Relaxed structures: P6/mmm AlB2(0001) on P6/mmm BaAg5(0001)

4 cells of AlB2(0001) on 1 of BaAg5(0001), with [2-1-10] along [11-20]; the film is strained by −2.5% and −2.5% in the plane and +0.4% along its normal. The learned potential PET-MAD placed the film on the substrate, for up to three pairs of terminations. DFT then relaxed up to 6 Å on each side of the interface, with the rest of the substrate held and the rest of the film rigid, and the same atoms of each slab alone.

The interface (15 Ag, 16 Al, 32 B and 3 Ba atoms), relaxed in r2SCAN+rVV10:
66
Lattice="5.8249 0 0 -2.9125 5.0446 0 0 0 38.4" pbc="T T F"
Ba 0.002 0.008 6.747
Ag 2.907 1.688 6.937
Ag 0.006 3.373 6.931
Ag 2.923 0 9.212
Ag -1.452 2.526 9.205
Ag 1.461 2.528 9.21
Ba 0 0 11.481
Ag 2.912 1.681 11.481
Ag 0 3.363 11.481
Ag 1.457 2.521 13.738
Ag 4.369 2.52 13.745
Ag 0.001 5.044 13.745
Ag 2.901 1.686 15.989
Ag 0.01 3.356 15.985
Ba 2.911 5.043 16.224
Ag -1.453 2.524 18.283
Ag 1.45 2.523 18.288
Ag -0.001 5.037 18.283
Al 1.426 0.823 20.342
Al 4.394 0.824 20.337
Al 2.91 3.394 20.342
Al -0.003 3.362 20.381
B 2.913 1.677 22.023
B 1.457 2.518 22.041
B 4.369 2.518 22.035
B 0.001 5.041 22.035
B 2.913 5.041 21.991
B 0 1.682 22.057
B -1.453 4.198 22.058
B 1.453 4.198 22.057
Al 1.46 0.838 23.645
Al 4.367 0.837 23.645
Al 2.912 3.354 23.645
Al 0.002 3.357 23.663
B 0.001 1.675 25.292
B 2.913 1.675 25.292
B 1.457 2.516 25.292
B 4.369 2.516 25.292
B -1.456 4.197 25.292
B 1.457 4.197 25.292
B 0.001 5.038 25.292
B 2.913 5.038 25.292
Al 1.457 0.834 26.93
Al 4.369 0.834 26.93
Al 0 3.356 26.93
Al 2.913 3.356 26.93
B 0.008 1.676 28.53
B 2.92 1.676 28.53
B -1.45 2.517 28.53
B 1.463 2.517 28.53
B -1.449 4.198 28.53
B 1.464 4.198 28.53
B -2.906 5.039 28.53
B 0.006 5.039 28.53
Al 1.468 0.841 30.265
Al 4.38 0.841 30.265
Al 0.012 3.363 30.265
Al 2.924 3.363 30.265
B 0.015 0.002 31.78
B 2.927 0.002 31.78
B 0.015 1.683 31.78
B 2.927 1.683 31.78
B -1.442 2.525 31.78
B 1.471 2.525 31.78
B -1.441 4.206 31.78
B 1.471 4.206 31.78

The strained slab of P6/mmm AlB2(0001) alone (16 Al and 32 B atoms), relaxed in r2SCAN+rVV10:
48
Lattice="5.8249 0 0 -2.9125 5.0446 0 0 0 25.6" pbc="T T F"
Al 1.452 0.84 7.043
Al 4.364 0.84 7.043
Al -0.004 3.362 7.043
Al 2.908 3.362 7.043
B -0.005 1.676 8.835
B 2.908 1.676 8.835
B 1.456 2.514 8.834
B 4.368 2.514 8.834
B -1.461 4.198 8.835
B 1.452 4.198 8.835
B -0.001 5.036 8.834
B 2.912 5.037 8.834
Al 1.453 0.833 10.423
Al 4.365 0.833 10.423
Al -0.003 3.355 10.423
Al 2.909 3.355 10.423
B -0.005 1.671 12.071
B 2.908 1.671 12.071
B 1.452 2.512 12.071
B 4.364 2.512 12.071
B -1.461 4.194 12.071
B 1.452 4.194 12.071
B -0.005 5.034 12.071
B 2.908 5.034 12.071
Al 1.452 0.831 13.71
Al 4.364 0.831 13.71
Al -0.005 3.353 13.71
Al 2.908 3.353 13.71
B 0.003 1.672 15.31
B 2.915 1.672 15.31
B 1.457 2.514 15.309
B 4.37 2.514 15.309
B -1.454 4.194 15.31
B 1.459 4.194 15.31
B 0.001 5.036 15.309
B 2.914 5.036 15.309
Al 1.463 0.837 17.045
Al 4.375 0.837 17.045
Al 0.006 3.36 17.045
Al 2.919 3.36 17.045
B 0.01 1.68 18.559
B 2.922 1.68 18.559
B -1.447 2.521 18.559
B 1.466 2.521 18.559
B -1.446 4.202 18.559
B 1.466 4.202 18.559
B -2.903 5.043 18.559
B 0.01 5.043 18.559

The interface (15 Ag, 16 Al, 32 B and 3 Ba atoms), relaxed in r2SCAN+rVV10:
66
Lattice="5.8249 0 0 -2.9125 5.0446 0 0 0 38.4" pbc="T T F"
Ag 2.908 0.004 6.674
Ag 1.451 2.524 6.673
Ag 4.365 2.525 6.673
Ba 0.001 0.001 8.77
Ag 2.913 1.686 8.919
Ag 0.004 3.367 8.919
Ag 2.913 0 11.169
Ag -1.456 2.522 11.169
Ag 1.456 2.522 11.169
Ba -2.908 5.042 13.336
Ag 2.907 1.685 13.456
Ag 0.014 3.356 13.457
Ag -1.446 2.517 15.72
Ag 1.465 2.519 15.722
Ag 0.012 5.042 15.722
Ba -2.888 5.024 17.756
Ag 2.929 1.673 18.019
Ag 0.018 3.354 18.018
B 1.555 0.69 20.288
B 4.479 0.688 20.308
B 0.118 1.518 20.309
B 3.034 1.52 20.278
B 0.106 3.209 20.279
B 3.016 3.218 20.271
B -1.341 4.049 20.269
B 1.578 4.049 20.29
Al -1.346 2.372 21.751
Al 1.572 2.369 21.752
Al -2.799 4.888 21.781
Al 0.109 4.888 21.751
B 1.573 0.68 23.474
B 4.486 0.679 23.477
B 0.119 1.519 23.477
B 3.031 1.519 23.461
B 0.118 3.201 23.461
B 3.029 3.202 23.471
B -1.337 4.041 23.47
B 1.575 4.041 23.473
Al -1.337 2.358 25.065
Al 1.575 2.358 25.065
Al -2.794 4.881 25.065
Al 0.119 4.881 25.065
B 1.575 0.677 26.704
B 4.488 0.677 26.704
B 0.119 1.518 26.704
B 3.031 1.518 26.704
B 0.119 3.199 26.704
B 3.031 3.199 26.704
B -1.337 4.04 26.704
B 1.575 4.04 26.704
Al -1.338 2.362 28.332
Al 1.575 2.362 28.332
Al -2.794 4.885 28.332
Al 0.118 4.885 28.332
B 1.58 0.68 29.926
B 4.493 0.68 29.926
B 0.123 1.522 29.925
B 3.035 1.522 29.925
B 0.124 3.202 29.926
B 3.037 3.202 29.926
B -1.333 4.044 29.925
B 1.579 4.044 29.925
Al -1.336 2.369 31.733
Al 1.577 2.369 31.733
Al -2.792 4.891 31.733
Al 0.12 4.891 31.733

The strained slab of P6/mmm AlB2(0001) alone (16 Al and 32 B atoms), relaxed in r2SCAN+rVV10:
48
Lattice="5.8249 0 0 -2.9125 5.0446 0 0 0 25.6" pbc="T T F"
B 1.584 0.673 7.054
B 4.497 0.674 7.054
B 0.111 1.524 7.054
B 3.023 1.524 7.054
B 0.128 3.196 7.054
B 3.041 3.196 7.054
B -1.345 4.047 7.054
B 1.567 4.047 7.054
Al -1.337 2.36 8.531
Al 1.576 2.36 8.531
Al -2.793 4.882 8.531
Al 0.119 4.882 8.531
B 1.572 0.675 10.302
B 4.484 0.675 10.302
B 0.117 1.515 10.302
B 3.03 1.515 10.302
B 0.116 3.197 10.302
B 3.028 3.197 10.302
B -1.339 4.037 10.302
B 1.573 4.037 10.302
Al -1.341 2.355 11.891
Al 1.571 2.355 11.891
Al -2.797 4.877 11.891
Al 0.115 4.877 11.891
B 1.571 0.673 13.529
B 4.484 0.673 13.529
B 0.115 1.514 13.529
B 3.028 1.514 13.529
B 0.115 3.196 13.529
B 3.028 3.196 13.529
B -1.341 4.036 13.529
B 1.571 4.036 13.529
Al -1.341 2.359 15.158
Al 1.571 2.359 15.158
Al -2.798 4.881 15.158
Al 0.115 4.881 15.158
B 1.577 0.676 16.752
B 4.489 0.676 16.752
B 0.119 1.518 16.751
B 3.032 1.518 16.751
B 0.12 3.199 16.752
B 3.033 3.199 16.752
B -1.337 4.04 16.751
B 1.575 4.04 16.751
Al -1.339 2.365 18.558
Al 1.573 2.365 18.558
Al -2.796 4.887 18.558
Al 0.117 4.887 18.558

The interface (15 Ag, 16 Al, 32 B and 3 Ba atoms), relaxed in r2SCAN+rVV10:
66
Lattice="5.8249 0 0 -2.9125 5.0446 0 0 0 38.4" pbc="T T F"
Ag 2.908 0.004 6.689
Ag 1.451 2.524 6.688
Ag 4.365 2.525 6.689
Ba 0.001 0.001 8.785
Ag 2.913 1.686 8.935
Ag 0.004 3.367 8.935
Ag 2.913 0 11.185
Ag -1.456 2.522 11.185
Ag 1.456 2.522 11.185
Ba 0.004 0 13.278
Ag 2.917 1.683 13.473
Ag 0.005 3.364 13.473
Ag 2.927 0.006 15.736
Ag -1.444 2.529 15.736
Ag 1.47 2.53 15.73
Ba 0.018 0.01 17.467
Ag 2.951 1.681 18.13
Ag 0.003 3.383 18.13
Al 2.952 0.01 20.255
Al -1.422 2.529 20.255
Al 1.491 2.535 20.255
Al 0.041 0.009 20.538
B 2.958 1.69 22.019
B 0.042 3.373 22.019
B 1.506 0.853 22.053
B 4.406 0.854 22.054
B 0.043 1.698 22.053
B 2.957 3.365 22.053
B -1.406 4.209 22.054
B 1.494 4.21 22.053
Al 2.958 0.009 23.643
Al -1.411 2.53 23.643
Al 1.501 2.531 23.64
Al 0.045 0.008 23.669
B 1.501 0.848 25.294
B 4.414 0.848 25.294
B 0.045 1.689 25.294
B 2.958 1.689 25.294
B 0.045 3.37 25.294
B 2.958 3.37 25.294
B -1.411 4.211 25.294
B 1.501 4.211 25.294
Al 0.045 0.007 26.933
Al 2.958 0.007 26.933
Al -1.411 2.53 26.933
Al 1.501 2.53 26.933
B 1.508 0.849 28.533
B 4.421 0.849 28.533
B 0.051 1.69 28.532
B 2.963 1.69 28.532
B 0.052 3.371 28.533
B 2.965 3.371 28.533
B -1.405 4.213 28.532
B 1.507 4.213 28.532
Al 0.056 0.014 30.268
Al 2.969 0.014 30.268
Al -1.4 2.536 30.268
Al 1.512 2.536 30.268
B 1.516 0.857 31.782
B 4.428 0.857 31.782
B 0.059 1.698 31.782
B 2.972 1.698 31.782
B 0.06 3.379 31.782
B 2.972 3.379 31.782
B -1.397 4.22 31.782
B 1.515 4.22 31.782
